Relaxed surfaces of Ga2Cu2Li4Se5S3Cs4 (C2)

Miller indices refer to the conventional cell with roughly a = 11.8 Å, b = 23.7 Å, c = 7.8 Å, beta = 112.3°. A slab's termination, or an adsorbate's site, needn't be the most stable one. Unless it was free, the lattice is the bulk crystal's, which may come from another functional.

A (241) slab (32 Cs, 16 Cu, 16 Ga, 32 Li, 24 S and 40 Se atoms), relaxed in r2SCAN with the first 80 atoms held:
160
Lattice="14.143 0 0 3.5776 22.5331 0 0 0 27.514" pbc="T T F"
Li 14.161 9.241 11.341
Ga 9.272 0.773 11.431
Li 6.123 3.695 11.411
Ga 3.022 6.418 11.385
Ga 10.958 12.056 11.366
Li 7.906 14.771 11.371
Ga 4.797 17.687 11.376
Li 15.858 20.483 11.478
S 10.769 2.45 12.012
Se 4.619 8.15 11.975
Se 12.565 13.772 12.001
Se 6.368 19.454 11.98
Cs 14.365 3.414 12.141
Se 17.508 22.339 12.124
Cs 3.381 0.589 12.183
S 7.733 5.432 12.219
Cs 11.353 6.168 12.189
Cs 8.232 9.04 12.168
S 15.755 11.007 12.233
Cs 5.167 11.85 12.186
S 8.88 12.625 12.213
Cs 16.182 14.676 12.158
Se 9.603 16.683 12.166
Cs 13.153 17.533 12.196
Cs 10.061 20.3 12.195
Se 7.078 1.363 12.31
Se 3.795 4.31 12.309
Se 14.978 6.994 12.271
Se 11.78 9.955 12.282
Se 5.565 15.549 12.266
S 16.893 18.3 12.265
S 13.588 21.275 12.278
Cu 11.592 0.405 12.913
Li 8.635 3.255 12.923
Cu 2.397 8.888 12.903
Cu 5.553 6.016 13.001
Li 13.515 11.65 12.999
Li 10.346 14.425 13.021
Li 7.288 17.292 12.967
Cu 4.127 20.075 12.975
Ga 14.134 0.001 14.537
Li 11.13 2.824 14.493
Ga 7.927 5.64 14.517
Li 4.875 8.354 14.523
Ga 15.909 11.27 14.528
Li 12.827 14.067 14.63
Ga 9.818 16.89 14.583
Li 6.669 19.812 14.562
Se 1.587 1.734 15.126
Se 3.336 13.037 15.131
Se 9.534 7.356 15.152
S 11.315 18.567 15.163
Cs 5.2 2.623 15.32
Cs 2.135 5.434 15.338
Cs 13.151 8.259 15.31
Se 6.571 10.266 15.317
Cs 10.121 11.117 15.348
Cs 7.03 13.883 15.346
Se 14.476 15.922 15.275
Cs 3.927 16.705 15.334
Cs 14.911 19.53 15.292
Cs 11.899 22.284 15.34
Se 11.947 0.577 15.422
Se 8.748 3.538 15.433
S 12.724 4.59 15.385
S 5.848 6.208 15.364
Se 2.534 9.132 15.417
S 13.862 11.883 15.416
S 10.556 14.858 15.43
S 8.279 21.548 15.371
Se 7.625 17.479 15.461
Se 4.342 20.426 15.46
Cu 13.508 2.472 16.055
Li 10.483 5.234 16.15
Li 4.256 10.875 16.118
Cu 15.238 13.658 16.127
Cu 12.139 16.521 16.065
Li 9.181 19.372 16.075
Li 7.315 8.008 16.173
Cu 6.099 22.133 16.153
Li 9.298 10.269 8.328
Li 3.203 15.827 8.295
Li 11.093 21.356 8.287
Li 1.256 4.494 8.423
Ga 4.232 1.699 8.619
Ga 14.024 18.517 8.571
Se 5.821 3.402 8.723
Ga 12.385 7.227 8.656
Ga 6.112 12.912 8.666
Se 7.704 14.613 8.69
Se 10.134 7.805 8.782
S 13.851 8.881 8.834
Se 3.856 13.45 8.83
Se 14.813 16.34 8.761
Se 15.618 20.199 8.796
Se 8.582 22.035 8.789
S 2.124 2.255 8.933
S 13.091 5.158 8.899
Se 2.875 6.258 8.948
Se 6.875 10.727 8.903
S 11.92 19.091 8.876
Se 9.107 0.627 8.992
S 10.789 11.923 9.071
Cs 14.282 12.5 9.121
Cs 11.214 15.419 9.081
S 4.711 17.451 9.088
Cs 8.126 18.203 9.109
Cs 5.004 21.045 9.093
Cs 12.57 1.359 9.171
Cs 9.465 4.17 9.169
Cs 6.383 6.918 9.167
Cs 3.168 9.784 9.158
Li 11.683 9.748 9.743
Li 6.811 1.235 9.786
Cu 14.726 6.858 9.841
Cu 5.55 15.324 9.813
Li 16.611 18.085 9.838
Cu 3.614 3.996 9.883
Cu 8.579 12.513 9.894
Li 13.413 20.938 9.887
Li 11.673 18.978 17.625
Li 1.905 2.012 17.703
Ga 12.875 4.845 17.733
Li 3.708 13.361 17.723
Ga 8.503 21.73 17.732
Li 9.776 7.678 17.846
Ga 6.743 10.479 17.792
Ga 14.71 16.147 17.761
S 5.304 15.129 18.238
S 13.316 20.699 18.205
Se 6.549 0.904 18.337
Se 3.565 3.894 18.329
Se 14.465 6.599 18.33
S 8.25 12.165 18.294
Se 11.48 9.552 18.375
Se 16.345 17.901 18.357
Cs 10.176 1.837 18.513
Cs 7.107 4.743 18.546
S 10.803 5.451 18.516
S 7.519 8.44 18.536
Cs 11.899 13.106 18.481
Cs 8.857 15.937 18.523
Se 12.489 16.702 18.544
S 6.407 22.325 18.459
Se 13.65 2.702 18.563
Cu 12.172 7.328 18.621
Cs 4.048 7.473 18.597
Cu 9.214 10.108 18.61
Cs 14.983 10.318 18.569
Se 4.571 11.067 18.644
Se 15.478 14.015 18.583
Cu 3.204 15.724 18.596
Cu 14.067 18.65 18.57
Cs 5.776 18.701 18.607
Se 9.312 19.631 18.597
Cs 16.777 21.549 18.567
Li 4.283 1.691 19.077
Li 1.327 4.423 19.112
Li 6.111 13.068 19.059
Li 11.209 21.267 19.07

A (10-1) slab (24 Cs, 12 Cu, 12 Ga, 24 Li, 18 S and 30 Se atoms), relaxed in r2SCAN with the first 60 atoms held:
120
Lattice="11.4275 0 0 0 23.6287 0 0 0 27.7371" pbc="T T F"
Se 2.124 1.372 11.886
Li 0.031 2.954 11.921
Li 0.118 5.918 11.944
Se 2.159 13.222 11.909
Se 2.131 19.128 11.93
Cs 5.785 1.487 12.012
S 2.134 7.321 11.986
Cs 5.772 7.41 11.961
Li 0.148 8.896 11.973
Cu 0.105 11.763 11.957
Cs 5.788 13.302 12.006
S 9.44 19.135 12.031
Li 11.425 20.71 12.044
Se 9.415 1.407 12.108
Se 9.443 7.314 12.088
Se 9.449 13.187 12.132
Li 0.116 14.768 12.097
Li 0.028 17.732 12.074
Cs 5.801 19.224 12.057
Cu 0.041 23.578 12.061
Se 4.328 4.541 13.696
Se 4.327 10.372 13.683
S 4.24 16.315 13.712
S 4.273 22.284 13.755
Li 2.373 2.954 13.869
Cs 8.087 4.411 13.869
Ga 2.373 5.983 13.869
Cu 2.373 8.761 13.869
Cs 8.087 10.299 13.869
Ga 2.373 11.804 13.869
Cu 2.373 14.833 13.869
Cs 8.087 16.274 13.869
Ga 2.373 17.674 13.869
Li 2.373 20.735 13.869
Cs 8.087 22.08 13.869
Ga 2.373 23.601 13.869
Se 0.418 4.541 14.041
S 0.506 16.315 14.025
S 0.474 22.284 13.982
Se 0.419 10.372 14.054
Se 6.759 1.407 15.629
Se 6.731 7.314 15.649
Se 6.725 13.187 15.605
Li 4.631 14.768 15.641
Cs 10.389 1.487 15.725
Cs 10.385 13.302 15.731
Li 4.719 17.732 15.664
S 6.734 19.135 15.706
Cs 10.372 19.224 15.681
Li 4.748 20.71 15.693
Cu 4.706 23.578 15.676
Li 4.716 2.954 15.816
Li 4.628 5.918 15.793
S 2.612 7.321 15.751
Cs 10.402 7.41 15.776
Li 4.598 8.896 15.764
Cu 4.641 11.763 15.78
Se 2.588 13.222 15.828
Se 2.616 19.128 15.807
Se 2.622 1.372 15.851
Se 8.934 7.212 8.128
Se 8.964 1.409 8.199
Cs 1.172 7.188 8.206
Cs 1.059 1.553 8.327
Li 6.806 8.719 8.435
Se 4.861 1.487 8.502
Li 6.644 6.092 8.52
Li 6.905 2.83 8.552
S 4.83 7.54 8.627
Cu 6.847 0.289 8.871
S 11.127 4.506 9.999
Li 9.251 8.741 10.016
S 11.211 10.456 10.005
Se 11.041 16.304 9.952
Se 11.119 22.163 9.969
Cs 3.513 22.264 10.037
Cu 9.247 3.043 10.077
Cs 3.63 4.475 10.117
Ga 9.214 5.823 10.074
Cs 3.391 10.133 10.137
Li 9.089 14.765 10.126
Cs 3.23 16.278 10.14
Ga 9.141 23.625 10.124
S 7.374 10.561 10.168
Se 7.157 16.408 10.199
S 7.337 4.508 10.277
Se 7.147 22.011 10.303
Ga 9.143 17.541 10.499
Ga 9.319 11.411 10.559
Cu 9.191 20.874 10.586
Ga 6.855 11.411 17.178
Ga 7.03 17.541 17.238
Cu 6.983 20.874 17.151
Se 9.027 22.011 17.434
S 8.836 4.508 17.46
Se 9.017 16.408 17.538
Cs 1.116 4.475 17.62
Cs 1.355 10.133 17.601
S 8.8 10.561 17.569
Li 7.085 14.765 17.612
Cs 1.516 16.278 17.597
Ga 7.033 23.625 17.613
Cu 6.927 3.043 17.66
S 5.047 4.506 17.738
Ga 6.96 5.823 17.663
Li 6.922 8.741 17.721
S 4.962 10.456 17.732
Cs 1.233 22.264 17.7
Se 5.132 16.304 17.786
Se 5.055 22.163 17.768
Cu 9.327 0.289 18.866
S 11.343 7.54 19.11
Se 11.313 1.487 19.235
Li 9.269 2.83 19.186
Li 9.53 6.092 19.217
Li 9.367 8.719 19.302
Cs 3.688 1.553 19.41
Se 7.21 1.409 19.539
Cs 3.575 7.188 19.531
Se 7.24 7.212 19.609

A (11-1) slab (16 Cs, 8 Cu, 8 Ga, 16 Li, 12 S and 20 Se atoms), relaxed in r2SCAN with the first 32 atoms held:
80
Lattice="11.4275 0 0 -4.6002 12.386 0 0 0 30.4692" pbc="T T F"
Ga 6.827 12.376 12.603
Li 9.082 6.184 12.672
Se -0.243 7.559 12.954
S 7.067 7.535 13.053
Cs 3.428 7.612 13.103
Cu 0 2.879 13.513
Li -2.375 9.033 13.538
S 1.867 4.339 13.809
Cs 5.714 4.254 13.946
S 9.56 4.246 14.107
Ga 0 5.59 14.366
Cu -2.332 11.763 14.415
Se 4.351 0.787 14.675
Cs 8.012 0.859 14.83
Se 0.215 0.754 14.898
Li 2.258 2.285 15.184
Li 0 8.509 15.285
S 1.9 10.021 15.642
Cs 5.714 9.792 15.689
S -1.9 9.952 15.859
Li 2.346 5.106 16.096
Ga 0 11.243 16.146
S 4.361 6.431 16.557
Cs 7.999 6.524 16.56
Se 0.243 6.394 16.652
Li 4.6 1.701 17.041
Li 2.375 7.938 17.018
Se 6.555 3.267 17.353
Cs -1.114 3.09 17.479
Se 2.645 3.163 17.683
Cu 2.332 10.677 17.863
Ga 4.6 4.59 17.951
Li 2.153 10.588 8.266
Cs -3.915 11.908 8.626
S 4.096 12.191 8.58
S 0.351 12.192 8.818
Li 4.464 7.415 9.19
Ga 6.847 0.632 9.439
S 6.532 8.678 9.507
Cs -1.247 8.761 9.501
Se 2.386 8.598 9.593
Li 6.874 4.038 9.973
Li 4.443 10.051 9.985
Se 8.808 5.526 10.216
Cs 1.125 5.361 10.4
Se 4.901 5.365 10.549
Cu 9.2 0.481 10.814
Ga 6.836 6.82 10.834
Se -0.182 1.923 11.129
Cs 3.443 1.949 11.345
Se 7.116 1.939 11.364
Li 9.268 3.422 11.732
Cu 6.806 9.48 11.706
Se -2.651 11.07 11.981
Cs 1.098 10.825 12.232
Se 4.86 10.975 12.392
Se 4.421 12.019 18.235
Cs -3.373 12.185 18.338
Se 0.267 11.996 18.449
Li 6.969 1.068 18.835
Cu 4.504 7.262 18.797
Se 6.571 8.742 19.116
Cs -1.219 8.84 19.34
Se 2.588 8.725 19.466
Ga 4.594 10.08 19.744
Li 6.736 3.923 19.83
S 4.746 5.273 20.127
Cs 1.232 5.435 20.171
Se 8.896 5.358 20.35
Cu 9.23 0.526 20.566
Li 6.637 6.67 20.552
S -0.366 2.138 21.028
Cs 3.537 1.999 21.078
Ga 9.128 3.161 21.062
Cu 7.099 10.097 21.055
S 7.297 1.912 21.177
Se -2.408 11.19 21.756
Se 4.887 10.864 21.981
Cs 1.336 11.052 21.986
Li 0.096 0.028 22.175

A (13-1) slab (16 Cs, 8 Cu, 8 Ga, 16 Li, 12 S and 20 Se atoms), relaxed in r2SCAN with the first 28 atoms held:
80
Lattice="11.4275 0 0 -2.3732 16.2506 0 0 0 27.2282" pbc="T T F"
Se -0.243 6.648 11.842
S 7.067 6.584 11.921
Cs 3.428 6.631 12
Cu 4.56 12.418 12.213
Ga 0 4.26 12.253
Se 8.781 10.222 12.513
Cs 1.114 10.042 12.597
Se 4.874 9.967 12.782
Li 9.052 7.72 13.012
Li 2.227 15.844 12.962
Se 6.613 13.511 13.18
Se 2.476 13.333 13.317
Cs -1.185 13.503 13.305
Li 2.346 3.07 13.598
Ga 6.827 11.135 13.63
Se 6.555 0.866 13.926
Cs 10.314 0.653 13.962
Se 2.645 0.629 14.177
Li 0 6.485 14.355
Li 4.57 14.507 14.378
S 4.361 4.061 14.592
Cs 7.999 4.143 14.635
Se 0.243 3.986 14.661
Ga 4.6 1.796 15.042
Cu 9.095 9.793 14.992
Cs 5.714 7.463 15.279
S 1.9 7.69 15.336
S 9.528 7.533 15.501
Cs 1.385 5.767 8.506
Se 8.888 5.948 8.493
Li 4.504 8.119 8.46
Se 4.907 5.694 8.751
Li 2.229 11.471 9.084
Li 9.331 3.721 9.196
S 6.623 9.115 9.212
Cs -1.196 9.162 9.156
Se 2.438 9.08 9.359
Ga 6.847 6.804 9.498
Cs 7.813 12.487 9.78
S 4.146 12.782 9.953
S 0.348 12.612 10.118
Li 4.544 10.252 10.195
Cu -0.264 14.783 10.162
Se 1.936 16.035 10.415
Cs 5.533 15.946 10.543
Se -2.291 15.852 10.585
Cu -0.065 1.903 10.839
Ga 2.232 13.681 10.861
Li 9.056 5.67 10.987
Cs 5.508 3.241 11.117
S 1.789 3.322 11.21
Li 2.209 0.83 11.472
S 9.521 3.149 11.454
Cu 6.755 8.853 11.502
Cu 6.436 13.015 15.527
Li 2.358 5.199 15.673
Cs 3.505 10.823 16.001
Se 7.085 10.763 16.107
Se -0.21 10.994 16.166
Li 6.849 0.407 16.42
Ga -0.014 8.496 16.402
Cs 1.294 14.434 16.577
Li 9.01 12.204 16.658
Cu 4.528 3.825 16.93
S 5.05 14.243 16.853
S 8.921 14.55 17.002
S 4.811 1.444 17.302
Ga 6.924 15.369 17.289
Cs 1.296 1.54 17.408
Se 8.972 1.409 17.616
Cu 2.345 7.353 17.597
Cs 10.379 4.927 17.972
Se 6.627 4.976 18.107
Li 6.681 2.484 18.27
Se 2.607 4.753 18.266
Ga 4.56 6.011 18.533
Li 0.262 10.41 18.461
Se 4.338 8.278 18.721
Cs 7.934 8.442 18.67
Se 0.182 8.09 18.775
